Relaxed structures from a DFT study of the reaction Cl* + H* → HCl(g) (recombinative desorption) with one atom from each of two neighbouring top atoms that aren't dimerised (SiH-Cl and SiH-H) on otherwise H-covered Si(001)-2×1

They can include metastable forms and reference structures, such as a clean host or a free molecule. Learned potentials proposed many of the starting structures, and made any amorphous part.

A slab (ClH49Si112), relaxed in r2SCAN+rVV10 with the first 64 atoms held:
162
Lattice="15.3748 0 0 0 15.3748 0 0 0 25" pbc="T T F"
H 1.922 0.789 6
H 5.766 0.789 6
H 9.609 0.789 6
H 13.453 0.789 6
H 1.922 3.055 6
H 5.766 3.055 6
H 9.609 3.055 6
H 13.453 3.055 6
H 1.922 4.633 6
H 5.766 4.633 6
H 9.609 4.633 6
H 13.453 4.633 6
H 1.922 6.899 6
H 5.766 6.899 6
H 9.609 6.899 6
H 13.453 6.899 6
H 1.922 8.476 6
H 5.766 8.476 6
H 9.609 8.476 6
H 13.453 8.476 6
H 1.922 10.742 6
H 5.766 10.742 6
H 9.609 10.742 6
H 13.453 10.742 6
H 1.922 12.32 6
H 5.766 12.32 6
H 9.609 12.32 6
H 13.453 12.32 6
H 1.922 14.586 6
H 5.766 14.586 6
H 9.609 14.586 6
H 13.453 14.586 6
Si 1.922 1.922 6.968
Si 5.766 1.922 6.968
Si 9.609 1.922 6.968
Si 13.453 1.922 6.968
Si 1.922 5.766 6.968
Si 5.766 5.766 6.968
Si 9.609 5.766 6.968
Si 13.453 5.766 6.968
Si 1.922 9.609 6.968
Si 5.766 9.609 6.968
Si 9.609 9.609 6.968
Si 13.453 9.609 6.968
Si 1.922 13.453 6.968
Si 5.766 13.453 6.968
Si 9.609 13.453 6.968
Si 13.453 13.453 6.968
Si 0 1.922 8.327
Si 3.844 1.922 8.327
Si 7.687 1.922 8.327
Si 11.531 1.922 8.327
Si 0 5.766 8.327
Si 3.844 5.766 8.327
Si 7.687 5.766 8.327
Si 11.531 5.766 8.327
Si 0 9.609 8.327
Si 3.844 9.609 8.327
Si 7.687 9.609 8.327
Si 11.531 9.609 8.327
Si 0 13.453 8.327
Si 3.844 13.453 8.327
Si 7.687 13.453 8.327
Si 11.531 13.453 8.327
Si 3.878 0 9.685
Si 7.655 0 9.685
Si 11.564 0 9.684
Si 15.342 0 9.685
Si 3.87 3.84 9.675
Si 7.667 3.848 9.693
Si 11.551 3.848 9.693
Si 15.348 3.839 9.674
Si 3.875 7.687 9.683
Si 7.652 7.687 9.685
Si 11.566 7.687 9.685
Si 15.343 7.687 9.681
Si 3.87 11.535 9.675
Si 7.667 11.527 9.693
Si 11.551 11.527 9.693
Si 15.348 11.536 9.674
Si 1.922 0 10.957
Si 9.61 0 10.959
Si 1.921 3.841 10.955
Si 9.608 3.879 11.007
Si 1.921 7.687 10.957
Si 9.608 7.687 10.958
Si 1.921 11.534 10.955
Si 9.608 11.495 11.007
Si 5.767 0 11.13
Si 13.453 0 11.127
Si 5.758 3.827 11.102
Si 13.461 3.827 11.101
Si 5.763 7.688 11.126
Si 13.457 7.687 11.122
Si 5.758 11.548 11.103
Si 13.461 11.548 11.101
Si 1.922 1.921 12.273
Si 9.61 1.926 12.279
Si 1.92 5.762 12.269
Si 9.614 5.826 12.344
Si 9.613 9.549 12.344
Si 1.92 9.612 12.269
Si 9.611 13.449 12.279
Si 1.922 13.453 12.273
Si 5.766 1.923 12.529
Si 13.454 1.922 12.526
Si 5.749 5.736 12.495
Si 13.469 5.736 12.49
Si 5.749 9.639 12.496
Si 13.469 9.639 12.489
Si 5.766 13.452 12.529
Si 13.454 13.453 12.526
Si 0.109 1.922 13.766
Si 3.734 1.922 13.767
Si 7.799 1.923 13.772
Si 11.423 1.922 13.77
Si 7.75 5.744 13.777
Si 0.105 5.76 13.756
Si 3.732 5.761 13.758
Si 11.48 5.758 13.772
Si 0.105 9.614 13.755
Si 3.732 9.613 13.759
Si 7.75 9.631 13.779
Si 11.48 9.617 13.771
Si 0.11 13.453 13.766
Si 3.734 13.451 13.768
Si 7.799 13.451 13.772
Si 11.423 13.453 13.77
Si 0.718 0 14.985
Si 3.126 0 14.986
Si 8.406 0 14.992
Si 10.815 0 14.991
Si 0.715 3.845 14.984
Si 3.123 3.845 14.984
Si 8.409 3.839 15.007
Si 10.824 3.845 14.994
Si 0.71 7.687 14.967
Si 3.113 7.687 14.969
Si 7.366 7.687 15.046
Si 0.716 11.529 14.983
Si 3.124 11.529 14.985
Si 8.409 11.536 15.007
Si 10.824 11.529 14.994
Si 11.675 7.688 15.093
H 5.893 7.687 15.275
H 13.055 7.688 15.662
H 10.724 7.689 16.229
H 0.181 -0.001 16.378
H 3.661 0.001 16.379
H 7.871 -0.001 16.385
H 11.351 0.001 16.384
H 0.177 3.846 16.377
H 3.661 3.848 16.377
H 7.879 3.83 16.401
H 11.353 3.835 16.39
H 0.191 7.687 16.366
H 3.624 7.687 16.371
H 0.177 11.527 16.375
H 3.66 11.526 16.378
H 7.88 11.546 16.402
H 11.354 11.539 16.389
Cl 8.141 7.686 16.969

A slab (H48Si112), relaxed in r2SCAN+rVV10 with the first 64 atoms held:
160
Lattice="15.3748 0 0 0 15.3748 0 0 0 25" pbc="T T F"
H 1.922 0.789 6
H 5.766 0.789 6
H 9.609 0.789 6
H 13.453 0.789 6
H 1.922 3.055 6
H 5.766 3.055 6
H 9.609 3.055 6
H 13.453 3.055 6
H 1.922 4.633 6
H 5.766 4.633 6
H 9.609 4.633 6
H 13.453 4.633 6
H 1.922 6.899 6
H 5.766 6.899 6
H 9.609 6.899 6
H 13.453 6.899 6
H 1.922 8.476 6
H 5.766 8.476 6
H 9.609 8.476 6
H 13.453 8.476 6
H 1.922 10.742 6
H 5.766 10.742 6
H 9.609 10.742 6
H 13.453 10.742 6
H 1.922 12.32 6
H 5.766 12.32 6
H 9.609 12.32 6
H 13.453 12.32 6
H 1.922 14.586 6
H 5.766 14.586 6
H 9.609 14.586 6
H 13.453 14.586 6
Si 1.922 1.922 6.968
Si 5.766 1.922 6.968
Si 9.609 1.922 6.968
Si 13.453 1.922 6.968
Si 1.922 5.766 6.968
Si 5.766 5.766 6.968
Si 9.609 5.766 6.968
Si 13.453 5.766 6.968
Si 1.922 9.609 6.968
Si 5.766 9.609 6.968
Si 9.609 9.609 6.968
Si 13.453 9.609 6.968
Si 1.922 13.453 6.968
Si 5.766 13.453 6.968
Si 9.609 13.453 6.968
Si 13.453 13.453 6.968
Si 0 1.922 8.327
Si 3.844 1.922 8.327
Si 7.687 1.922 8.327
Si 11.531 1.922 8.327
Si 0 5.766 8.327
Si 3.844 5.766 8.327
Si 7.687 5.766 8.327
Si 11.531 5.766 8.327
Si 0 9.609 8.327
Si 3.844 9.609 8.327
Si 7.687 9.609 8.327
Si 11.531 9.609 8.327
Si 0 13.453 8.327
Si 3.844 13.453 8.327
Si 7.687 13.453 8.327
Si 11.531 13.453 8.327
Si 3.877 0 9.684
Si 7.655 0 9.684
Si 11.564 0 9.684
Si 15.342 0 9.684
Si 3.877 3.844 9.684
Si 7.654 3.844 9.684
Si 11.564 3.844 9.684
Si 15.342 3.844 9.684
Si 3.877 7.687 9.684
Si 7.654 7.687 9.684
Si 11.564 7.687 9.684
Si 15.342 7.687 9.684
Si 3.877 11.531 9.684
Si 7.654 11.531 9.684
Si 11.564 11.531 9.684
Si 15.342 11.531 9.684
Si 1.922 0 10.958
Si 9.609 0 10.958
Si 1.922 3.844 10.958
Si 9.609 3.844 10.958
Si 1.922 7.687 10.958
Si 9.609 7.687 10.958
Si 1.922 11.531 10.958
Si 9.609 11.531 10.958
Si 5.766 0 11.126
Si 13.453 0 11.126
Si 5.766 3.844 11.126
Si 13.453 3.844 11.126
Si 5.766 7.687 11.126
Si 13.453 7.687 11.126
Si 5.766 11.531 11.126
Si 13.453 11.531 11.126
Si 1.922 1.922 12.274
Si 9.609 1.922 12.274
Si 1.922 5.765 12.274
Si 9.609 5.765 12.273
Si 1.922 9.609 12.273
Si 9.609 9.609 12.274
Si 1.922 13.453 12.274
Si 9.609 13.453 12.274
Si 5.765 1.922 12.527
Si 13.453 1.922 12.527
Si 5.766 5.765 12.527
Si 13.453 5.766 12.527
Si 5.765 9.609 12.527
Si 13.453 9.609 12.527
Si 5.765 13.453 12.527
Si 13.453 13.453 12.527
Si 0.109 1.922 13.767
Si 3.734 1.922 13.767
Si 7.797 1.922 13.768
Si 11.422 1.922 13.767
Si 0.109 5.765 13.767
Si 3.734 5.765 13.767
Si 7.797 5.765 13.767
Si 11.422 5.766 13.767
Si 0.109 9.609 13.767
Si 3.734 9.609 13.767
Si 7.796 9.609 13.768
Si 11.422 9.609 13.767
Si 0.109 13.453 13.767
Si 3.734 13.453 13.768
Si 7.797 13.453 13.767
Si 11.422 13.453 13.767
Si 0.718 0 14.987
Si 3.126 0 14.987
Si 8.405 0 14.987
Si 10.813 0 14.987
Si 0.717 3.844 14.987
Si 3.126 3.844 14.987
Si 8.405 3.844 14.987
Si 10.814 3.844 14.987
Si 0.718 7.687 14.987
Si 3.126 7.687 14.987
Si 8.405 7.687 14.987
Si 10.813 7.687 14.987
Si 0.718 11.531 14.986
Si 3.126 11.531 14.987
Si 8.405 11.531 14.987
Si 10.813 11.531 14.987
H 0.182 0 16.381
H 3.661 0.001 16.381
H 7.87 -0.001 16.381
H 11.348 0 16.38
H 0.182 3.843 16.38
H 3.661 3.844 16.38
H 7.871 3.844 16.381
H 11.349 3.845 16.38
H 0.182 7.687 16.38
H 3.661 7.688 16.38
H 7.87 7.686 16.381
H 11.348 7.687 16.381
H 0.182 11.53 16.38
H 3.661 11.531 16.381
H 7.87 11.532 16.381
H 11.35 11.531 16.38
